Relaxed structures: I4/mmm Hf3Te2(001) on I4/mmm HfH2(112)

6 cells of Hf3Te2(001) on 5 of HfH2(112), with [2-10] along [20-1]; the film is strained by −1.1% and −1.2% in the plane and +0.9% along its normal. The learned potential PET-MAD placed the film on the substrate, for up to three pairs of terminations. DFT then relaxed up to 6 Å on each side of the interface, with the rest of the substrate held and the rest of the film rigid, and the same atoms of each slab alone.

The interface (70 H, 71 Hf and 24 Te atoms), relaxed in r2SCAN+rVV10:
165
Lattice="-6.5097 4.879 0 -3.2549 -9.7581 0 0 0 40.96" pbc="T T F"
H -3.8 -8.57 6.717
H -7.052 -6.077 6.708
H -3.797 -6.077 6.708
H -7.055 -3.692 6.717
H -3.8 -3.692 6.717
H -7.052 -1.198 6.708
H -3.797 -1.198 6.708
H -0.542 -1.198 6.708
H -7.055 1.188 6.717
H -3.8 1.188 6.717
Hf -8.647 -4.887 7.123
Hf -5.392 -4.886 7.123
Hf -2.137 -4.887 7.123
Hf -5.392 -0.007 7.123
Hf -2.137 -0.007 7.123
Hf -3.974 -7.319 8.38
Hf -7.228 -2.439 8.38
Hf -3.974 -2.439 8.38
Hf -7.228 2.44 8.38
Hf -3.974 2.44 8.38
H -5.592 -6.171 8.534
H -2.337 -6.171 8.534
H -8.848 -3.59 8.53
H -5.593 -3.59 8.53
H -2.338 -3.59 8.53
H -5.592 -1.292 8.534
H -2.337 -1.292 8.534
H -5.593 1.289 8.53
H -2.338 1.289 8.53
H -5.592 3.587 8.534
H -4.123 -8.508 10.076
H -7.379 -6.129 10.078
H -4.124 -6.129 10.078
Hf -8.999 -4.879 10.113
Hf -5.745 -4.879 10.113
Hf -2.49 -4.879 10.113
H -7.378 -3.629 10.076
H -4.123 -3.629 10.076
H -7.379 -1.25 10.078
H -4.124 -1.25 10.078
H -0.869 -1.25 10.078
Hf -5.745 0 10.113
Hf -2.49 0 10.113
H -7.378 1.25 10.076
H -4.123 1.25 10.076
Hf -4.279 -7.319 11.698
H -5.907 -6.099 11.698
H -2.652 -6.099 11.698
H -9.162 -3.659 11.698
H -5.907 -3.659 11.698
H -2.652 -3.659 11.698
Hf -7.534 -2.439 11.698
Hf -4.279 -2.44 11.698
Hf -1.025 -2.439 11.698
H -5.907 -1.22 11.698
H -2.652 -1.22 11.698
H -5.907 1.22 11.698
H -2.652 1.22 11.698
Hf -4.279 2.439 11.698
H -5.907 3.659 11.698
H -4.454 -8.517 13.339
H -7.693 -6.107 13.315
H -4.441 -6.112 13.344
Hf -9.341 -4.878 13.276
Hf -6.083 -4.873 13.282
Hf -2.83 -4.867 13.314
H -7.701 -3.64 13.32
H -4.446 -3.623 13.35
H -1.189 -1.25 13.342
H -7.702 -1.221 13.342
Hf -6.088 0 13.311
Hf -2.824 -0.008 13.321
H -4.443 1.228 13.339
H -4.445 -1.232 13.356
H -7.703 1.237 13.353
H -2.932 -8.506 14.894
H -6.191 -6.12 14.898
H -6.189 -3.628 14.914
H -6.191 3.633 14.906
Hf -4.576 -7.313 15.028
H -2.944 -6.065 14.988
H -2.937 -3.653 14.989
Hf -1.313 -2.452 15.039
Hf -7.833 -2.425 15.008
Hf -4.581 -2.419 15.042
H -6.195 -1.18 14.992
H -2.937 -1.226 14.986
H -6.186 1.195 14.983
H -2.932 1.19 14.988
Hf -4.565 2.436 15.005
Hf -9.564 -4.89 16.412
Hf -6.214 -4.86 16.424
H -7.852 -1.176 16.482
H -4.627 1.187 16.477
H -4.656 -8.594 16.603
H -7.864 -6.047 16.59
H -4.588 -6.036 16.597
Hf -2.949 -4.841 16.595
H -7.888 -3.706 16.591
H -4.6 -3.677 16.627
H -1.385 -1.199 16.624
Hf -6.263 0.017 16.642
Hf -3.067 -0.039 16.597
H -1.327 -3.621 16.677
H -4.67 -1.241 16.68
Te -2.993 -2.408 19.025
Te -7.884 -0.809 19.114
Te -4.609 0.869 19.112
Te -4.623 -7.292 19.195
Te -6.279 -4.017 19.174
Te -6.217 4.079 19.177
Hf -3.807 -4.833 20.448
Hf -7.045 -6.469 20.545
Hf -8.706 -3.23 20.544
Hf -5.413 -1.595 20.458
Hf -2.181 0.012 20.463
Hf -7.082 1.656 20.457
Hf -4.617 -7.287 22.195
Hf -6.227 -4.02 22.194
Hf -2.996 -2.412 22.153
Hf -7.869 -0.775 22.167
Hf -4.63 0.834 22.168
Hf -6.264 4.079 22.195
Hf -7.061 -6.476 23.894
Hf -3.807 -4.849 23.894
Hf -8.689 -3.223 23.894
Hf -5.434 -1.597 23.894
Hf -2.179 0.03 23.894
Hf -7.061 1.656 23.894
Te -4.623 -7.29 25.223
Te -6.25 -4.037 25.223
Te -2.995 -2.411 25.223
Te -7.878 -0.785 25.223
Te -4.623 0.842 25.223
Te -6.25 4.094 25.223
Te -7.064 -6.477 28.325
Te -3.809 -4.85 28.325
Te -8.691 -3.224 28.325
Te -5.436 -1.598 28.325
Te -2.182 0.029 28.325
Te -7.064 1.655 28.325
Hf -4.62 -7.29 29.655
Hf -6.247 -4.037 29.655
Hf -2.993 -2.411 29.655
Hf -7.875 -0.785 29.655
Hf -4.62 0.842 29.655
Hf -6.247 4.095 29.655
Hf -7.061 -6.478 31.371
Hf -3.806 -4.851 31.371
Hf -8.688 -3.225 31.371
Hf -5.433 -1.599 31.371
Hf -2.178 0.028 31.371
Hf -7.061 1.654 31.371
Hf -4.619 -7.29 33.069
Hf -6.246 -4.037 33.069
Hf -2.991 -2.411 33.069
Hf -7.874 -0.785 33.069
Hf -4.619 0.842 33.069
Hf -6.246 4.095 33.069
Te -7.06 -6.478 34.403
Te -3.805 -4.851 34.403
Te -8.687 -3.225 34.403
Te -5.432 -1.599 34.403
Te -2.178 0.028 34.403
Te -7.06 1.654 34.403

The strained slab of I4/mmm Hf3Te2(001) alone (36 Hf and 24 Te atoms), relaxed in r2SCAN+rVV10:
60
Lattice="-6.5097 4.879 0 -3.2549 -9.7581 0 0 0 28.8" pbc="T T F"
Te -4.614 -7.294 6.749
Te -6.242 -4.041 6.749
Te -2.987 -2.415 6.749
Te -7.869 -0.788 6.749
Te -4.614 0.838 6.749
Te -6.242 4.091 6.749
Hf -7.056 -6.48 8.103
Hf -3.801 -4.854 8.103
Hf -8.683 -3.228 8.104
Hf -5.428 -1.601 8.104
Hf -2.174 0.025 8.104
Hf -7.056 1.652 8.103
Hf -4.615 -7.294 9.8
Hf -6.242 -4.04 9.8
Hf -2.987 -2.415 9.8
Hf -7.869 -0.788 9.8
Hf -4.614 0.839 9.8
Hf -6.242 4.091 9.8
Hf -7.056 -6.48 11.52
Hf -3.801 -4.854 11.52
Hf -8.683 -3.227 11.52
Hf -5.428 -1.601 11.52
Hf -2.173 0.025 11.52
Hf -7.056 1.652 11.52
Te -4.617 -7.294 12.849
Te -6.244 -4.042 12.849
Te -2.99 -2.415 12.849
Te -7.872 -0.789 12.849
Te -4.617 0.837 12.849
Te -6.244 4.09 12.849
Te -7.058 -6.481 15.951
Te -3.803 -4.855 15.951
Te -8.685 -3.228 15.951
Te -5.431 -1.602 15.951
Te -2.176 0.025 15.951
Te -7.058 1.651 15.951
Hf -4.614 -7.294 17.281
Hf -6.242 -4.042 17.281
Hf -2.987 -2.415 17.281
Hf -7.869 -0.789 17.281
Hf -4.614 0.838 17.281
Hf -6.242 4.09 17.281
Hf -7.055 -6.482 18.997
Hf -3.8 -4.856 18.997
Hf -8.682 -3.229 18.997
Hf -5.427 -1.603 18.997
Hf -2.173 0.023 18.997
Hf -7.055 1.65 18.997
Hf -4.613 -7.294 20.695
Hf -6.241 -4.042 20.695
Hf -2.986 -2.415 20.695
Hf -7.868 -0.789 20.695
Hf -4.613 0.837 20.695
Hf -6.241 4.09 20.695
Te -7.054 -6.482 22.029
Te -3.799 -4.856 22.029
Te -8.682 -3.229 22.029
Te -5.427 -1.603 22.029
Te -2.172 0.023 22.029
Te -7.054 1.65 22.029
